Relaxed surfaces of LaPt2Si (I41/amd)

Miller indices refer to the conventional cell with roughly a = 4.2 Å, c = 36.8 Å. A slab's termination, or an adsorbate's site, needn't be the most stable one. Unless it was free, the lattice is the bulk crystal's, which may come from another functional.

A (116) slab (16 La, 32 Pt and 16 Si atoms), relaxed in r2SCAN:
64
Lattice="5.8933 0 0 0 20.4199 0 0 0 25.1444" pbc="T T F"
Si 2.21 4.371 7.907
Si 3.683 14.581 7.907
La 5.185 5.641 8.494
Pt 3.729 8.826 8.537
La 0.708 15.851 8.494
Pt 2.164 19.036 8.537
Pt 0.746 2.695 8.732
Pt 2.27 6.535 8.739
Pt 5.148 12.905 8.732
Pt 3.624 16.745 8.739
Pt 3.59 2.673 8.755
La 0.805 9.818 8.759
Pt 2.304 12.883 8.755
La 5.088 20.028 8.759
Si 2.13 0.826 9.35
Si 3.763 11.036 9.35
Si 5.122 3.069 10.518
Si 0.771 13.279 10.518
Pt 0.783 7.543 10.852
Pt 5.11 17.753 10.852
La 2.186 4.416 11.164
La 3.708 14.626 11.164
Pt 0.687 1.278 11.319
Pt 3.634 1.261 11.281
La 3.736 8.344 11.343
Pt 2.259 11.471 11.281
Pt 5.207 11.488 11.319
La 2.158 18.554 11.343
Pt 5.135 5.259 11.467
Pt 0.758 15.469 11.467
Si 0.777 9.63 11.97
Si 5.117 19.84 11.97
Si 2.17 1.86 13.174
Si 3.723 12.07 13.174
Pt 3.705 6.231 13.677
Pt 2.188 16.441 13.677
Pt 3.633 0.003 13.826
La 5.104 3.146 13.801
Pt 2.26 10.213 13.826
La 0.789 13.356 13.801
Pt 0.688 0.019 13.863
Pt 5.206 10.229 13.863
La 0.761 7.074 13.981
La 5.132 17.284 13.981
Pt 2.163 3.947 14.293
Pt 3.73 14.157 14.293
Si 3.718 8.421 14.627
Si 2.175 18.631 14.627
Si 5.077 0.454 15.795
Si 0.816 10.664 15.795
La 2.141 1.672 16.385
Pt 0.677 4.955 16.406
Pt 2.201 8.795 16.412
Pt 5.25 8.817 16.389
La 3.752 11.882 16.385
Pt 5.216 15.165 16.406
Pt 0.643 19.027 16.389
Pt 3.692 19.005 16.412
Pt 5.111 2.664 16.607
Pt 0.783 12.874 16.607
La 3.655 5.849 16.65
La 2.238 16.059 16.65
Si 0.737 7.119 17.237
Si 5.157 17.329 17.237

A (114) slab (16 La, 32 Pt and 16 Si atoms), relaxed in r2SCAN:
64
Lattice="5.8933 0 0 2.9467 19.3276 0 0 0 27.4793" pbc="T T F"
Si 5.257 5.826 7.916
La 2.284 7.137 8.41
Pt 5.238 8.024 8.716
Pt 0.703 4.272 9.049
Pt 3.766 4.339 9.007
Pt 5.121 0.244 9.346
Si 3.65 15.096 9.285
La 2.178 1.274 9.437
La 6.581 16.421 9.707
Pt 3.646 17.346 9.849
Si 5.116 2.536 9.867
Pt 2.264 13.527 10.349
Pt 5.086 13.536 10.339
Pt 3.758 9.476 10.467
Si 2.236 4.938 10.736
La 6.658 10.473 10.707
La 5.17 6.388 11.154
Si 3.683 11.728 11.159
Pt 2.212 7.246 11.333
Pt 0.74 3.243 11.728
Pt 3.683 3.268 11.752
Pt 5.123 18.643 11.8
Si 6.622 14.157 12.03
La 5.134 0.162 12.201
La 3.683 15.586 12.509
Si 2.212 1.524 12.656
Pt 6.646 16.446 12.709
Pt 2.208 12.481 13.042
Pt 5.143 12.482 13.044
Pt 6.6 8.511 13.239
Si 5.173 4.071 13.519
La 3.662 9.42 13.504
La 2.232 5.415 13.975
Si 6.613 10.764 13.961
Pt 5.187 6.325 14.24
Pt 0.75 2.353 14.435
Pt 3.685 2.354 14.437
Si 3.681 13.311 14.824
Pt 8.088 17.716 14.77
La 5.157 18.577 14.97
La 6.653 14.673 15.279
Si 5.164 0.678 15.449
Pt 2.211 11.567 15.728
Pt 3.717 15.519 15.679
Pt 5.153 11.592 15.751
Pt 3.681 7.589 16.146
Si 2.211 3.107 16.321
La 6.616 8.447 16.326
Si 3.658 9.897 16.744
La 5.129 4.362 16.773
Pt 2.135 5.359 17.012
Pt 0.807 1.299 17.14
Pt 3.629 1.308 17.13
Si 6.671 12.299 17.612
Pt 5.194 16.817 17.63
La 8.153 17.742 17.772
La 3.716 13.561 18.042
Pt 6.666 14.591 18.133
Si 5.19 19.067 18.194
Pt 5.19 10.563 18.43
Pt 2.127 10.496 18.472
Pt 6.549 6.811 18.764
La 3.609 7.699 19.069
Si 6.529 9.009 19.564

A (118) slab (20 La, 40 Pt and 20 Si atoms), relaxed in r2SCAN:
80
Lattice="5.8933 0 0 2.9467 21.8575 0 0 0 28.2957" pbc="T T F"
Pt 5.135 2.932 7.999
Si 5.157 8.577 8.111
La 2.17 3.7 8.46
Pt 3.699 6.801 8.72
Pt 6.563 6.801 8.741
La 2.24 9.745 8.859
Si 5.126 4.925 9.13
Pt 5.193 10.608 9.243
Pt 6.69 12.878 9.306
Si 6.63 18.633 9.362
La 3.75 13.827 9.683
Pt 5.249 16.857 10.032
Pt 8.094 16.879 10.004
La 3.653 19.81 10.048
Pt 2.194 1.178 10.282
Si 6.711 14.958 10.407
Pt 6.526 20.708 10.41
Si 2.189 6.946 10.558
La 5.114 1.929 10.707
Pt 0.707 5.043 11.098
Pt 3.644 5.05 11.091
La 5.135 8.212 11.339
Pt 3.729 11.342 11.476
Si 2.156 3.154 11.569
Pt 2.208 8.994 11.776
Si 3.713 17.046 11.83
La 6.682 12.073 12.048
Pt 2.258 15.174 12.422
Pt 5.209 15.167 12.385
La 6.652 18.322 12.604
Pt 8.04 21.404 12.658
Si 3.723 13.272 12.86
Si 5.125 5.365 13.008
Pt 3.714 19.111 13.007
La 2.156 0.333 13.205
Pt 0.692 3.45 13.505
Pt 3.649 3.458 13.476
La 2.193 6.552 13.764
Si 5.114 1.536 13.966
Pt 6.65 9.702 14.035
Pt 5.137 7.389 14.261
Si 6.673 15.555 14.33
La 3.7 10.538 14.532
Pt 2.244 13.633 14.82
Pt 5.201 13.64 14.79
La 3.737 16.757 15.091
Si 6.662 11.726 15.288
Pt 5.126 19.837 15.288
Si 2.171 3.818 15.435
Pt 6.694 17.544 15.637
La 8.081 20.626 15.692
Pt 0.684 1.924 15.911
Pt 3.635 1.916 15.874
La 5.105 5.018 16.248
Si 2.18 0.045 16.466
Pt 3.685 8.097 16.52
Si 3.737 13.937 16.727
Pt 2.164 5.748 16.82
La 6.652 8.879 16.957
Pt 2.25 12.041 17.205
Pt 5.186 12.047 17.197
La 6.673 15.162 17.588
Si 3.704 10.144 17.738
Si 5.076 2.132 17.888
Pt 8.207 18.24 17.885
Pt 3.699 15.912 18.014
La 5.187 19.138 18.248
Pt 0.644 0.234 18.264
Pt 3.693 0.211 18.292
La 2.143 3.263 18.613
Si 8.103 20.315 18.933
Pt 5.096 4.213 18.99
Pt 6.593 6.483 19.053
Si 6.661 12.166 19.166
La 3.654 7.346 19.436
Pt 2.194 10.29 19.575
Pt 5.223 10.289 19.554
La 3.723 13.39 19.836
Si 6.63 8.513 20.185
Pt 6.652 14.159 20.297

A (101) slab (12 La, 24 Pt and 12 Si atoms), relaxed in r2SCAN:
48
Lattice="4.1672 0 0 -2.0836 18.5247 0 0 0 27.6421" pbc="T T F"
La 3.123 1.942 8.101
Si 3.124 5.572 8.127
Pt 1.04 4.473 8.399
Pt 3.127 7.903 8.613
La 1.043 11.154 8.943
Si 1.041 14.851 9.187
Pt -1.042 13.725 9.388
Pt 1.041 17.229 9.534
Pt 1.04 0.596 9.719
Si 1.04 2.933 10.208
Pt 3.123 4.219 10.353
La 1.042 7.043 10.369
Pt -1.041 9.812 10.568
Si -1.041 12.114 11.154
Pt 1.042 13.402 11.319
La -1.042 16.198 11.397
La 3.125 1.257 12
Pt 1.04 4.084 12.345
Si 3.124 5.454 12.43
Pt 3.125 7.81 12.625
La 1.042 10.443 13.005
Pt -1.041 13.226 13.328
Si 1.043 14.583 13.422
Pt 1.04 16.92 13.702
Pt 1.043 0.198 13.94
Si 1.041 2.535 14.22
Pt 3.124 3.893 14.314
La 1.041 6.676 14.637
Pt -1.042 9.309 15.017
Si -1.041 11.665 15.212
Pt 1.043 13.035 15.297
La -1.041 15.862 15.642
La 3.126 0.921 16.245
Pt 1.041 3.717 16.323
Si 3.125 5.004 16.488
Pt 3.125 7.307 17.074
La 1.041 10.076 17.273
Pt -1.04 12.9 17.289
Si 1.044 14.186 17.434
Pt 1.043 16.523 17.923
Pt -1.041 18.415 18.108
Pt 3.126 3.394 18.254
Si 1.043 2.268 18.455
La 1.041 5.964 18.699
Pt 3.124 9.216 19.029
Pt 1.044 12.645 19.243
Si -1.04 11.546 19.515
La -1.04 15.176 19.541
